Relaxed surfaces of HfMn2Al (Fm-3m)

Miller indices refer to the conventional cell with roughly a = 6.2 Å. A slab's termination, or an adsorbate's site, needn't be the most stable one. Unless it was free, the lattice is the bulk crystal's, which may come from another functional.

A (110) slab (5 Al, 5 Hf and 10 Mn atoms, net moment 29.3 μB), relaxed in r2SCAN:
20
Lattice="4.4458 0 0 0 6.2873 0 0 0 23.8916" pbc="T T F"
Hf 0 3.144 7.39
Mn 2.223 1.516 7.534
Mn 2.223 4.771 7.534
Al 0 0 7.624
Mn 0 1.676 9.651
Al 2.223 3.144 9.713
Mn 0 4.611 9.651
Hf 2.223 0 9.759
Al 0 0 11.946
Mn 2.223 1.603 11.946
Hf 0 3.144 11.946
Mn 2.223 4.685 11.946
Hf 2.223 0 14.133
Mn 0 1.676 14.241
Al 2.223 3.144 14.178
Mn 0 4.611 14.241
Al 0 0 16.268
Mn 2.223 1.516 16.358
Mn 2.223 4.771 16.358
Hf 0 3.144 16.502

A (100) slab (4 Al, 4 Hf and 8 Mn atoms, net moment 23.4 μB), relaxed in r2SCAN with the first 8 atoms held:
16
Lattice="4.4458 0 0 0 4.4458 0 0 0 26.0028" pbc="T T F"
Mn 2.223 0 10.644
Mn 0 2.223 10.644
Al 0 0 12.215
Hf 2.223 2.223 12.215
Mn 2.223 0 13.787
Mn 0 2.223 13.787
Hf 0 0 15.359
Al 2.223 2.223 15.359
Mn 2.223 0 7.375
Mn 0 2.223 7.375
Hf 0 0 9.058
Al 2.223 2.223 9.085
Mn 2.223 0 16.974
Mn 0 2.223 16.974
Al 0 0 18.401
Hf 2.223 2.223 18.569

A (331) slab (16 Al, 16 Hf and 32 Mn atoms, net moment 97 μB), relaxed in r2SCAN:
64
Lattice="4.4458 0 0 0 19.3788 0 0 0 26.5393" pbc="T T F"
Hf 0 3.891 7.705
Mn 0 10.95 7.712
Mn 2.223 1.873 7.921
Al 0 0.181 8.336
Al 2.223 9.495 8.349
Hf 2.223 6.339 8.47
Mn 2.223 18.031 8.575
Mn 0 8.06 8.825
Hf 0 16.412 8.766
Mn 2.223 11.958 9.11
Mn 2.223 14.854 9.203
Al 0 13.323 9.519
Mn 0 5.41 9.625
Mn 0 2.314 9.821
Al 2.223 3.755 9.777
Hf 2.223 0.692 10.334
Hf 0 10.403 10.312
Mn 2.223 8.463 10.678
Mn 0 18.318 10.681
Al 2.223 16.809 10.999
Mn 2.223 5.813 11.309
Mn 0 15.273 11.307
Al 0 7.282 11.425
Hf 2.223 13.445 11.49
Hf 0 4.188 11.894
Mn 2.223 2.609 12.243
Mn 0 12.191 12.436
Al 0 1.019 12.478
Al 2.223 10.653 12.547
Mn 2.223 18.839 12.676
Mn 0 9.389 13.124
Hf 0 17.289 13.208
Hf 2.223 7.7 13.332
Mn 2.223 15.599 13.415
Mn 0 6.149 13.863
Al 0 14.336 13.993
Al 2.223 4.591 14.061
Mn 2.223 12.797 14.103
Mn 0 3.001 14.297
Hf 2.223 1.422 14.646
Hf 0 11.543 15.049
Al 2.223 17.707 15.114
Mn 2.223 9.715 15.232
Mn 0 19.176 15.231
Al 0 8.179 15.54
Mn 2.223 6.67 15.859
Mn 0 16.526 15.861
Hf 0 4.917 16.205
Hf 2.223 14.585 16.227
Mn 2.223 3.295 16.718
Al 0 1.855 16.762
Mn 2.223 0.2 16.914
Al 2.223 11.666 17.02
Mn 0 10.135 17.336
Mn 0 13.03 17.43
Mn 2.223 16.928 17.715
Hf 2.223 8.577 17.774
Mn 0 6.958 17.965
Hf 0 18.65 18.069
Al 2.223 5.429 18.203
Al 0 15.494 18.191
Mn 0 3.737 18.618
Hf 2.223 1.719 18.834
Mn 2.223 14.038 18.827

A (111) slab (3 Al, 3 Hf and 6 Mn atoms, net moment 17.6 μB), relaxed in r2SCAN with the first 4 atoms held:
12
Lattice="4.4458 0 0 -2.2229 3.8502 0 0 0 24.9825" pbc="T T F"
Hf 2.223 1.283 11.13
Mn 0 0 12.037
Al 0 2.567 12.945
Mn 2.223 1.283 13.852
Hf 0 2.567 7.484
Mn 2.223 1.283 8.556
Al 0 0 9.281
Mn 0 2.567 10.052
Hf 0 0 14.807
Mn 0 2.567 15.899
Al 2.223 1.283 16.492
Mn 0 0 17.463

A (210) slab (16 Al, 16 Hf and 32 Mn atoms, net moment 96.5 μB), relaxed in r2SCAN:
64
Lattice="6.2873 0 0 0 14.0589 0 0 0 26.2471" pbc="T T F"
Hf 3.144 0.251 7.637
Al 0 14.004 7.745
Mn 1.548 5.061 8.212
Mn 4.739 5.061 8.212
Mn 1.698 11.956 8.162
Mn 4.589 11.956 8.162
Hf 3.144 9.494 8.437
Hf 0 2.701 8.776
Al 0 9.826 8.824
Al 3.144 2.861 9.077
Mn 1.439 7.645 9.605
Mn 4.848 7.645 9.605
Mn 1.589 0.715 9.671
Mn 4.698 0.715 9.671
Al 3.144 12.768 10.323
Al 0 5.51 10.352
Hf 3.144 5.597 10.398
Hf 0 12.466 10.412
Mn 1.847 10.447 10.523
Mn 4.44 10.447 10.523
Mn 1.413 3.416 11.051
Mn 4.874 3.416 11.051
Al 3.144 8.404 11.613
Al 0 1.287 11.721
Hf 0 8.82 11.715
Hf 3.144 1.401 11.76
Mn 1.437 6.514 12.356
Mn 4.85 6.514 12.356
Mn 1.631 13.351 12.466
Mn 4.657 13.351 12.466
Hf 3.144 11.111 12.916
Al 3.144 4.154 13.042
Al 0 11.311 13.205
Hf 0 4.354 13.331
Mn 1.513 2.114 13.781
Mn 4.774 2.114 13.781
Mn 1.706 8.951 13.891
Mn 4.581 8.951 13.891
Hf 0 0.005 14.487
Al 3.144 0.118 14.526
Hf 3.144 6.645 14.532
Al 0 7.061 14.635
Mn 1.73 12.049 15.196
Mn 4.557 12.049 15.196
Mn 1.296 5.018 15.724
Mn 4.991 5.018 15.724
Hf 3.144 2.999 15.835
Hf 0 9.868 15.849
Al 0 2.696 15.924
Al 3.144 9.955 15.895
Mn 1.555 0.691 16.576
Mn 4.733 0.691 16.576
Mn 1.705 7.82 16.642
Mn 4.583 7.82 16.642
Al 0 12.604 17.17
Al 3.144 5.638 17.423
Hf 3.144 12.764 17.471
Hf 0 5.97 17.81
Mn 1.596 10.404 18.035
Mn 4.692 10.404 18.035
Mn 1.445 3.509 18.085
Mn 4.842 3.509 18.085
Al 3.144 1.461 18.502
Hf 0 1.155 18.61
